Relaxed structures: Fm-3m LiBr(100) on P-3m1 CaZn2P2(10-11)

4 cells of LiBr(100) on 2 of CaZn2P2(10-11), with [011] along [1-210]; the film is strained by +4.0% and −0.9% in the plane and −0.8% along its normal. The learned potential PET-MAD placed the film on the substrate, for up to three pairs of terminations. DFT then relaxed up to 6 Å on each side of the interface, with the rest of the substrate held and the rest of the film rigid, and the same atoms of each slab alone.

The interface (28 Br, 16 Ca, 28 Li, 32 P and 32 Zn atoms), relaxed in r2SCAN+rVV10:
136
Lattice="4.0037 0 0 0 15.2485 0 0 0 56" pbc="T T F"
Zn 2.001 0.919 7.344
Zn 4.003 8.544 7.344
P 4.003 2.108 7.507
P 2.001 9.732 7.507
Ca 1.998 4.2 7.781
Ca 3.999 11.824 7.781
P 3.999 6.285 7.927
P 1.997 13.909 7.927
Zn 1.999 7.332 8.795
Zn 4.001 14.956 8.795
Zn 0.001 2.478 9.919
Zn 2.002 10.103 9.919
P 2.001 3.659 10.634
P 4.002 11.283 10.634
Ca 4.002 5.782 10.861
Ca 2 13.406 10.861
P 4.001 0.269 11.113
P 1.999 7.893 11.113
Zn 2.002 1.433 11.779
Zn 0 9.057 11.779
Zn 2.002 4.094 13.015
Zn 0 11.719 13.015
P 0 5.247 13.724
P 2.002 12.872 13.724
Ca 2.002 7.364 13.941
Ca 0 14.988 13.941
P 2.002 1.857 14.158
P 0 9.481 14.158
Zn 0 3.01 14.867
Zn 2.002 10.634 14.867
Zn 0 5.671 16.103
Zn 2.002 13.295 16.103
P 2.002 6.824 16.812
P 0 14.449 16.812
Ca 2.002 1.317 17.029
Ca 0 8.941 17.029
P 0 3.433 17.246
P 2.002 11.058 17.246
Zn 2.002 4.587 17.955
Zn 0 12.211 17.955
Zn 2.002 7.248 19.191
Zn 0 14.872 19.191
P 2.002 0.777 19.9
P 0 8.401 19.9
Ca 0 2.894 20.117
Ca 2.002 10.518 20.117
P 2.002 5.01 20.334
P 0 12.635 20.334
Zn 0 6.163 21.043
Zn 2.002 13.788 21.043
Zn 2.002 1.201 22.279
Zn 0 8.825 22.279
P 0 2.354 22.988
P 2.002 9.978 22.988
Ca 2.002 4.471 23.205
Ca 0 12.095 23.205
P 0 6.587 23.422
P 2.002 14.211 23.422
Zn 0 0.116 24.131
Zn 2.002 7.74 24.131
Zn 4.003 2.788 25.366
Zn 2 10.412 25.366
P 2.009 3.945 26.06
P 3.993 11.569 26.06
Ca 0.021 6.063 26.294
Ca 1.978 13.687 26.293
P 3.96 0.553 26.504
P 2.042 8.177 26.504
Zn 1.945 1.711 27.216
Zn 0.052 9.335 27.216
Zn 2.008 4.474 28.402
Zn 3.992 12.098 28.402
P 0.035 5.571 29.215
P 1.96 13.196 29.215
Ca 3.93 0.056 29.38
Ca 2.069 7.68 29.38
P 1.915 2.129 29.594
P 0.08 9.753 29.595
Zn 3.917 3.313 29.951
Zn 2.082 10.938 29.951
Li 0.198 5.847 31.808
Li 1.792 13.471 31.807
Br 2.219 7.402 32.317
Br 3.774 15.026 32.316
Li 1.454 1.914 32.516
Li 0.533 9.539 32.512
Br 3.447 3.606 32.627
Br 2.544 11.23 32.629
Br 1.282 1.679 35.214
Br 0.703 9.304 35.215
Li 3.002 3.753 35.353
Br 0.974 5.551 35.356
Li 2.834 7.423 35.391
Li 2.971 11.372 35.353
Br 1.003 13.174 35.357
Li 3.145 15.043 35.392
Li 0.99 1.727 38.009
Br 2.991 3.633 38.009
Li 0.99 5.539 38.009
Br 2.991 7.445 38.009
Li 0.99 9.351 38.009
Br 2.991 11.257 38.009
Li 0.99 13.163 38.009
Br 2.991 15.069 38.009
Br 0.99 1.727 40.707
Li 2.991 3.633 40.707
Br 0.99 5.539 40.707
Li 2.991 7.445 40.707
Br 0.99 9.351 40.707
Li 2.991 11.257 40.707
Br 0.99 13.163 40.707
Li 2.991 15.069 40.707
Li 0.99 1.727 43.406
Br 2.991 3.633 43.406
Li 0.99 5.539 43.406
Br 2.991 7.445 43.406
Li 0.99 9.351 43.406
Br 2.991 11.257 43.406
Li 0.99 13.163 43.406
Br 2.991 15.069 43.406
Br 0.989 1.724 46.062
Li 3.005 3.642 46.143
Br 0.989 5.536 46.062
Li 3.005 7.454 46.143
Br 0.989 9.348 46.062
Li 3.005 11.266 46.143
Br 0.989 13.16 46.062
Li 3.005 15.078 46.143
Li 0.992 1.729 48.609
Li 0.992 5.541 48.609
Li 0.992 9.353 48.609
Li 0.992 13.165 48.609
Br 2.993 3.629 48.833
Br 2.993 7.441 48.833
Br 2.993 11.254 48.833
Br 2.993 15.066 48.833

The strained slab of Fm-3m LiBr(100) alone (28 Br and 28 Li atoms), relaxed in r2SCAN+rVV10:
56
Lattice="4.0037 0 0 0 15.2485 0 0 0 30.24" pbc="T T F"
Br 2.988 3.7 6.995
Br 2.988 7.512 6.995
Br 2.988 11.324 6.995
Br 2.988 15.136 6.995
Li 0.985 1.796 7.219
Li 0.985 5.609 7.219
Li 0.985 9.421 7.219
Li 0.985 13.233 7.219
Li 2.986 3.706 9.685
Li 2.986 7.518 9.685
Li 2.986 11.33 9.685
Li 2.986 15.142 9.685
Br 0.985 1.796 9.766
Br 0.985 5.609 9.766
Br 0.985 9.421 9.766
Br 0.985 13.233 9.766
Li 0.984 1.798 12.421
Br 2.986 3.704 12.421
Li 0.984 5.61 12.421
Br 2.986 7.516 12.421
Li 0.984 9.423 12.421
Br 2.986 11.329 12.421
Li 0.984 13.235 12.421
Br 2.986 15.141 12.421
Br 0.984 1.798 15.12
Li 2.986 3.704 15.12
Br 0.984 5.61 15.12
Li 2.986 7.516 15.12
Br 0.984 9.423 15.12
Li 2.986 11.329 15.12
Br 0.984 13.235 15.12
Li 2.986 15.141 15.12
Li 0.984 1.798 17.818
Br 2.986 3.704 17.818
Li 0.984 5.61 17.818
Br 2.986 7.516 17.818
Li 0.984 9.423 17.818
Br 2.986 11.329 17.818
Li 0.984 13.235 17.818
Br 2.986 15.141 17.818
Br 0.984 1.796 20.474
Br 0.984 5.608 20.474
Br 0.984 9.42 20.474
Br 0.984 13.232 20.474
Li 3 3.713 20.555
Li 3 7.526 20.555
Li 3 11.338 20.555
Li 3 15.15 20.555
Li 0.987 1.8 23.021
Li 0.987 5.613 23.021
Li 0.987 9.425 23.021
Li 0.987 13.237 23.021
Br 2.988 3.701 23.245
Br 2.988 7.513 23.245
Br 2.988 11.325 23.245
Br 2.988 15.137 23.245
